Relaxed structures: AlAs0.8125Sb0.1875/In0.3125Ga0.6875As on In0.75Ga0.25P(001)

Each layer is strained to the substrate's lattice, and an alloy is one quasirandom cell.

Bulk AlAs0.8125Sb0.1875, strained in its (001) plane (AlAs0.8125Sb0.1875), relaxed in r2SCAN+rVV10:
{"group": "Pmm2", "cell": {"a": 8.164, "b": 8.164, "c": 11.487}, "sites": [["Al", "2e", 0.2356, 0, 0.8072], ["Al", "2e", 0.247, 0, 0.3151], ["Al", "2f", 0.2358, 0.5, 0.3077], ["Al", "2f", 0.2376, 0.5, 0.8054], ["Al", "2g", 0, 0.2482, 0.0602], ["Al", "2g", 0, 0.2492, 0.5582], ["Al", "2h", 0.5, 0.2382, 0.5689], ["Al", "2h", 0.5, 0.25, 0.0778], ["As", "1a", 0, 0, 0.4376], ["As", "1a", 0, 0, 0.9379], ["As", "1b", 0, 0.5, 0.4382], ["As", "1b", 0, 0.5, 0.9375], ["As", "1c", 0.5, 0, 0.4371], ["As", "4i", 0.2428, 0.2476, 0.1901], ["As", "4i", 0.2438, 0.2481, 0.6848], ["Sb", "1c", 0.5, 0, 0.937], ["Sb", "1d", 0.5, 0.5, 0.4372], ["Sb", "1d", 0.5, 0.5, 0.9371]]}

Bulk In0.3125Ga0.6875As, strained in its (001) plane (16 As, 11 Ga and 5 In atoms), relaxed in r2SCAN+rVV10:
32
Lattice="8.1642 0 0 0 8.1642 0 0 0 11.6094" pbc="T T T"
In 0.008 4.118 0.724
Ga 4.08 4.124 0.725
In 0.01 8.124 0.725
In 4.075 8.132 0.726
As 6.032 4.192 2.196
As 2.133 4.082 2.265
As 6.126 8.059 2.289
As 2.043 0.005 2.357
Ga 2.061 2.06 3.719
In 6.11 2.065 3.702
Ga 2.058 6.108 3.704
Ga 6.107 6.103 3.701
As 4.096 6.12 5.105
As 8.151 6.104 5.083
As 3.997 2.042 5.212
As 0.09 2.051 5.188
Ga 4.082 4.114 6.53
Ga 8.163 4.111 6.528
Ga 4.081 8.13 6.531
Ga 8.163 8.128 6.529
As 6.12 4.081 7.93
As 2.042 4.182 7.874
As 2.053 8.062 7.897
As 6.106 0.001 7.953
Ga 2.058 6.105 9.346
Ga 6.104 6.107 9.348
In 2.061 2.054 9.363
Ga 6.1 2.058 9.362
As 0.012 6.121 10.68
As 8.066 2.038 10.796
As 4.066 6.036 10.772
As 4.174 2.137 10.889

A superlattice of the two layers (24 Al, 44 As, 15 Ga, 9 In and 4 Sb atoms), relaxed in r2SCAN:
96
Lattice="8.1642 0 0 0 8.1642 0 0 0 34.64" pbc="T T T"
Al 0.025 0.012 0.744
Al 0.025 4.069 0.785
Al 4.06 4.094 0.827
Al 4.061 8.15 0.815
As 6.147 0.023 2.143
As 2.019 0.004 2.193
As 2.025 4.075 2.212
As 6.139 4.058 2.161
Al 6.215 6.126 3.502
Al 2.042 2.036 3.611
Al 6.122 2.037 3.592
Al 1.947 6.126 3.552
As 4.086 2.038 5.025
As 8.159 2.039 4.979
Sb 4.094 6.125 5.033
As 8.15 6.124 4.994
Al 8.159 0.007 6.371
Al 8.159 4.073 6.37
Al 4.086 0.098 6.529
Al 4.085 3.983 6.528
As 1.98 0.016 7.83
As 6.183 0.017 7.837
As 1.979 4.066 7.834
As 6.184 4.065 7.84
Al 1.914 2.038 9.234
Al 6.247 2.038 9.235
Al 1.931 6.126 9.216
Al 6.231 6.126 9.217
Sb 4.083 2.04 10.708
As 8.161 2.033 10.739
Sb 4.082 6.128 10.715
As 8.162 6.133 10.738
Al 8.158 4.067 12.122
Al 8.158 0.019 12.16
Al 4.084 0.006 12.326
Al 4.085 4.081 12.318
As 1.999 0.034 13.627
As 6.161 0.026 13.648
As 1.981 4.058 13.589
As 6.18 4.066 13.611
Al 1.935 6.113 14.932
Al 6.222 6.113 14.98
Al 2.029 2.066 15.055
Al 6.132 2.065 15.069
As 0.006 2.043 16.423
As 0.02 6.121 16.399
As 4.074 2.142 16.47
Sb 4.053 6.047 16.451
In 0.029 4.089 18.021
In 0.036 8.154 18.015
In 4.05 0.084 18.072
Ga 4.05 4.023 18.072
As 6.041 4.142 19.489
As 2.117 4.054 19.609
As 6.141 8.088 19.577
As 2.028 0.02 19.699
In 6.132 2.056 21.041
Ga 2.061 6.103 21.017
Ga 6.104 6.097 20.962
Ga 2.041 2.055 21.075
As 4.108 6.117 22.403
As 8.14 6.102 22.377
As 0.086 2.049 22.543
As 4.003 2.038 22.531
Ga 4.087 4.115 23.84
Ga 8.16 4.123 23.848
Ga 4.087 8.123 23.842
Ga 8.16 8.115 23.848
As 6.12 4.085 25.247
As 2.045 4.185 25.185
As 2.055 8.055 25.207
As 6.106 8.16 25.269
In 2.061 2.053 26.673
Ga 6.103 2.058 26.672
Ga 2.06 6.105 26.659
Ga 6.106 6.107 26.663
As 0.014 6.12 27.992
As 8.066 2.035 28.111
As 4.07 6.037 28.076
As 4.179 2.136 28.197
In 0.007 4.12 29.646
Ga 4.087 4.13 29.632
In 4.085 8.127 29.637
In 0.009 8.118 29.65
As 6.028 4.208 31.116
As 2.144 4.09 31.163
As 6.123 8.042 31.218
As 2.054 8.163 31.261
Ga 2.078 2.064 32.599
In 6.093 2.068 32.594
Ga 2.065 6.105 32.614
Ga 6.103 6.099 32.657
As 0.098 2.063 34.035
As 0.013 6.099 34.019
As 3.989 2.046 34.124
As 4.072 6.117 34.062
